Relaxed point defects in Bi4Sb2S9 (C2/c)

Each is one defect in a periodic cell, named by the atoms that it adds and removes. Nearby atoms may have rearranged, and its site needn't be the most stable one. Unless it was free, the lattice is the bulk crystal's, which may come from another functional.

Hf in place of one Sb atom (Bi24HfS54Sb11, charge +1), loosely relaxed in r2SCAN+rVV10:
90
Lattice="11.3984 0 0.245 5.6992 11.5477 0.1225 0.2512 0 18.9568" pbc="T T T"
Bi 9.641 0.105 0.462
Bi 3.905 3.891 0.473
Bi 9.304 7.799 0.646
S 11.742 1.222 1.578
S 7.612 1.9 1.642
S 5.96 5.1 1.551
S 11.514 8.837 1.588
S 7.514 9.63 1.577
S 13.226 5.722 1.775
S 3.771 1.146 1.89
S 15.016 8.84 1.916
S 9.423 5.029 2.082
Sb 5.563 7.704 2.964
Sb 11.415 11.527 3.142
Sb 11.358 3.879 3.187
Bi 7.63 3.736 3.573
Bi 13.24 7.644 3.627
Bi 7.665 11.456 3.571
S 4.002 6.45 4.443
S 9.786 10.226 4.594
S 9.789 2.575 4.68
S 5.778 1.794 4.834
S 5.696 9.572 4.767
S 11.518 5.692 4.99
S 1.834 2.554 5.08
S 7.456 6.495 5.071
S 13.197 10.267 5.306
Bi 3.966 3.742 6.18
Bi 9.606 7.623 6.255
Bi 15.322 11.49 6.423
Sb 5.872 7.755 6.596
Sb 11.628 3.836 6.815
Sb 11.59 11.531 6.799
S 7.792 8.901 7.74
S 7.789 1.157 7.83
S 13.561 5.005 7.956
S 4.037 1.916 8.086
S 9.677 5.755 8.157
S 5.648 5.116 8.258
S 11.289 8.931 8.302
S 15.405 9.61 8.301
S 11.28 1.285 8.357
Bi 1.985 0.109 9.169
Bi 7.743 3.96 9.315
Bi 13.4 7.78 9.385
Bi 3.942 3.815 9.947
Bi 9.637 7.639 10.043
Bi 15.307 11.462 10.19
S 6.033 10.321 10.991
S 1.94 1.968 11.071
S 6.053 2.637 11.054
S 11.725 6.489 11.126
S 7.754 5.772 11.262
S 13.324 9.665 11.252
S 3.82 6.558 11.353
S 9.521 10.382 11.501
S 9.496 2.594 11.673
Sb 5.754 7.693 12.503
Sb 11.44 11.517 12.675
Sb 11.414 3.765 12.78
Bi 2.035 0.074 12.947
Bi 7.624 3.83 13.1
Bi 13.414 7.813 13.152
S 4.158 1.244 14.075
S 15.571 9.03 14.229
S 5.801 5.874 14.351
S 11.571 9.689 14.488
S 11.75 2.037 14.555
S 9.85 4.791 14.576
S 7.627 8.903 14.644
S 7.573 1.255 14.652
S 13.201 5.208 14.884
Bi 9.798 0.169 15.656
Bi 3.918 4.015 15.659
Bi 9.701 7.641 15.756
Sb 5.94 7.74 16.12
Sb 11.755 11.505 16.316
Hf 11.674 3.924 16.378
S 2.129 2.832 17.302
S 7.833 6.563 17.31
S 13.77 10.451 17.411
S 9.928 2.2 17.481
S 5.863 10.479 17.537
S 5.8 2.688 17.635
S 4.134 5.821 17.586
S 9.92 9.497 17.641
S 11.238 5.973 17.791
Bi 2.278 0.008 18.572
Bi 7.892 3.831 18.755
Bi 13.373 7.446 18.797

Hf in place of one Sb atom (Bi24HfS54Sb11, atomic moments summing to 0.6 μB), relaxed in r2SCAN+rVV10:
90
Lattice="11.3984 0 0.245 5.6992 11.5477 0.1225 0.2512 0 18.9568" pbc="T T T"
Bi 3.903 3.896 0.443
Bi 9.592 0.058 0.55
Bi 9.289 7.803 0.646
S 11.733 1.234 1.565
S 7.618 1.895 1.632
S 5.953 5.095 1.566
S 11.512 8.818 1.603
S 7.485 9.623 1.559
S 13.187 5.688 1.749
S 3.772 1.141 1.874
S 15.057 8.777 1.895
S 9.429 5.042 2.106
Sb 5.585 7.651 2.969
Sb 11.401 11.514 3.133
Sb 11.364 3.877 3.183
Bi 7.642 11.455 3.537
Bi 7.633 3.713 3.566
Bi 13.281 7.602 3.595
S 4.02 6.398 4.472
S 9.776 10.225 4.594
S 9.789 2.554 4.69
S 5.763 1.79 4.825
S 5.694 9.556 4.761
S 11.545 5.681 4.992
S 1.847 2.547 5.081
S 7.472 6.468 5.097
S 13.196 10.261 5.293
Bi 3.969 3.751 6.187
Bi 9.624 7.608 6.252
Bi 15.319 11.486 6.409
Sb 5.9 7.749 6.6
Sb 11.628 3.81 6.808
Sb 11.593 11.523 6.784
S 7.819 8.914 7.732
S 7.789 1.162 7.823
S 13.553 4.984 7.97
S 4.049 1.9 8.1
S 9.685 5.741 8.165
S 11.289 1.278 8.34
S 5.657 5.112 8.266
S 11.307 8.917 8.296
S 15.403 9.601 8.297
Bi 2.001 0.112 9.165
Bi 7.748 3.954 9.345
Bi 13.418 7.773 9.399
Bi 3.944 3.801 9.946
Bi 9.644 7.634 10.033
Bi 15.304 11.455 10.176
S 6.031 10.312 10.978
S 1.949 1.964 11.055
S 6.051 2.639 11.075
S 11.724 6.488 11.139
S 13.322 9.67 11.243
S 7.777 5.78 11.27
S 3.836 6.571 11.349
S 9.521 10.372 11.49
S 9.5 2.598 11.675
Sb 5.77 7.724 12.501
Sb 11.428 11.521 12.689
Sb 11.442 3.783 12.761
Bi 2.029 0.058 12.937
Bi 7.641 3.839 13.119
Bi 13.441 7.808 13.163
S 4.139 1.24 14.07
S 15.589 9.06 14.216
S 5.813 5.899 14.352
S 11.779 2.039 14.535
S 9.884 4.814 14.53
S 11.575 9.685 14.499
S 7.55 1.25 14.624
S 7.629 8.927 14.633
S 13.212 5.221 14.855
Bi 9.804 0.254 15.71
Bi 3.931 4.027 15.653
Bi 9.697 7.641 15.779
Sb 5.931 7.77 16.116
Sb 11.751 11.505 16.321
Hf 11.629 3.941 16.361
S 2.13 2.862 17.296
S 7.81 6.584 17.315
S 9.91 2.353 17.41
S 13.759 10.46 17.414
S 5.828 10.501 17.549
S 5.838 2.725 17.631
S 4.129 5.85 17.57
S 9.92 9.503 17.643
S 11.206 5.971 17.784
Bi 2.247 0.037 18.555
Bi 7.942 3.857 18.749
Bi 13.392 7.477 18.798

Hf in place of one Sb atom (Bi24HfS54Sb11, charge +1), relaxed in HSE06:
90
Lattice="11.3984 0 0.245 5.6992 11.5477 0.1225 0.2512 0 18.9568" pbc="T T T"
Bi 9.689 0.159 0.422
Bi 3.938 3.905 0.449
Bi 9.29 7.824 0.628
S 11.775 1.226 1.54
S 5.971 5.096 1.53
S 11.501 8.811 1.532
S 7.524 9.656 1.561
S 7.625 1.923 1.654
S 13.214 5.728 1.756
S 3.778 1.151 1.92
S 15.022 8.867 1.966
S 9.423 5.052 2.137
Sb 5.508 7.761 2.96
Sb 11.327 3.897 3.217
Sb 11.385 11.54 3.161
Bi 7.706 11.441 3.547
Bi 7.658 3.719 3.567
Bi 13.27 7.63 3.571
S 3.997 6.463 4.397
S 9.794 10.229 4.565
S 9.791 2.58 4.664
S 5.773 1.764 4.825
S 5.704 9.552 4.762
S 11.536 5.659 4.998
S 1.849 2.559 5.117
S 7.465 6.494 5.095
S 13.193 10.269 5.33
Bi 3.949 3.732 6.215
Bi 9.576 7.59 6.271
Bi 15.292 11.469 6.44
Sb 5.914 7.765 6.558
Sb 5.928 0.002 6.653
Sb 11.672 3.854 6.794
S 7.796 8.909 7.69
S 7.791 1.169 7.794
S 13.57 5.004 7.934
S 4.052 1.937 8.096
S 9.659 5.766 8.162
S 5.656 5.117 8.309
S 11.284 8.92 8.322
S 15.398 9.624 8.295
S 11.278 1.274 8.379
Bi 1.954 0.129 9.194
Bi 7.728 3.979 9.357
Bi 13.366 7.796 9.406
Bi 3.983 3.804 9.934
Bi 9.674 7.625 10.015
Bi 15.347 11.443 10.159
S 6.045 10.321 10.964
S 1.945 1.956 11.076
S 6.065 2.643 11.062
S 11.731 6.485 11.092
S 7.777 5.754 11.281
S 13.331 9.65 11.252
S 3.817 6.555 11.384
S 9.531 10.372 11.542
S 9.49 2.579 11.732
Sb 5.719 7.676 12.525
Sb 11.408 11.495 12.713
Sb 11.376 3.752 12.824
Bi 2.063 0.087 12.919
Bi 7.623 3.831 13.071
Bi 13.444 7.83 13.125
S 4.16 1.228 14.061
S 15.571 9.02 14.196
S 5.784 5.899 14.349
S 11.587 9.711 14.512
S 11.768 2.05 14.558
S 9.856 4.765 14.596
S 7.568 1.252 14.679
S 7.608 8.899 14.661
S 13.196 5.21 14.917
Bi 9.778 0.198 15.665
Bi 3.87 4.021 15.694
Bi 9.664 7.656 15.751
Sb 5.962 7.715 16.097
Sb 11.797 11.486 16.309
Hf 11.67 3.921 16.361
S 2.114 2.844 17.303
S 7.829 6.547 17.258
S 13.79 10.457 17.38
S 9.925 2.178 17.472
S 4.115 5.806 17.58
S 9.91 9.467 17.621
S 5.871 10.497 17.555
S 5.81 2.705 17.669
S 11.19 5.955 17.801
Bi 2.267 0.013 18.568
Bi 7.865 3.829 18.801
Bi 13.272 7.376 18.766

Hf in place of one Sb atom (Bi24HfS54Sb11, atomic moments summing to 0.7 μB), relaxed in HSE06:
90
Lattice="11.3984 0 0.245 5.6992 11.5477 0.1225 0.2512 0 18.9568" pbc="T T T"
Bi 3.94 3.88 0.403
Bi 9.613 0.098 0.633
Bi 9.286 7.854 0.627
S 7.467 9.647 1.525
S 11.768 1.269 1.551
S 7.638 1.931 1.632
S 5.931 5.073 1.565
S 11.507 8.783 1.578
S 13.154 5.636 1.754
S 3.773 1.13 1.906
S 15.036 8.657 1.972
S 9.428 5.049 2.162
Sb 5.528 7.619 2.977
Sb 11.306 3.86 3.23
Sb 11.36 11.514 3.156
Bi 7.661 11.441 3.485
Bi 7.651 3.697 3.564
Bi 13.288 7.516 3.585
S 4.011 6.363 4.457
S 9.772 10.222 4.551
S 9.763 2.541 4.683
S 5.769 1.749 4.821
S 5.684 9.502 4.754
S 11.522 5.618 5.024
S 1.856 2.535 5.133
S 7.481 6.449 5.146
S 13.199 10.236 5.322
Bi 3.956 3.707 6.233
Bi 9.594 7.579 6.275
Bi 15.3 11.431 6.415
Sb 5.929 7.764 6.569
Sb 11.673 3.819 6.812
Sb 11.64 11.532 6.758
S 7.817 8.917 7.68
S 7.804 1.153 7.77
S 13.57 4.977 7.95
S 4.082 1.909 8.122
S 9.678 5.76 8.172
S 5.66 5.104 8.318
S 11.298 8.916 8.319
S 15.403 9.61 8.295
S 11.3 1.243 8.353
Bi 1.976 0.104 9.175
Bi 7.734 3.971 9.373
Bi 13.382 7.796 9.419
Bi 4.003 3.786 9.948
Bi 9.684 7.629 10.017
Bi 15.35 11.442 10.145
S 6.045 10.307 10.933
S 1.96 1.933 11.041
S 6.086 2.654 11.089
S 11.737 6.506 11.106
S 13.344 9.662 11.242
S 7.792 5.761 11.27
S 3.832 6.567 11.385
S 9.521 10.348 11.551
S 9.515 2.592 11.72
Sb 5.739 7.69 12.526
Sb 11.393 11.495 12.726
Sb 11.443 3.772 12.75
Bi 2.037 0.084 12.905
Bi 7.689 3.864 13.105
Bi 13.477 7.849 13.147
S 4.123 1.222 14.041
S 15.604 9.06 14.183
S 9.939 4.897 14.434
S 5.817 5.935 14.351
S 11.815 2.092 14.515
S 11.598 9.719 14.527
S 7.538 1.261 14.635
S 7.614 8.946 14.665
S 13.235 5.267 14.847
Bi 3.863 4.053 15.655
Bi 9.785 0.343 15.761
Bi 9.666 7.709 15.776
Sb 5.963 7.763 16.097
Hf 11.633 3.974 16.31
Sb 11.804 11.524 16.316
S 9.877 2.479 17.303
S 2.102 2.886 17.251
S 7.819 6.585 17.264
S 13.782 10.526 17.396
S 5.862 2.734 17.65
S 4.122 5.814 17.568
S 9.913 9.51 17.644
S 5.776 10.537 17.571
S 11.205 6.002 17.775
Bi 2.167 0.036 18.533
Bi 7.911 3.865 18.788
Bi 13.301 7.363 18.81
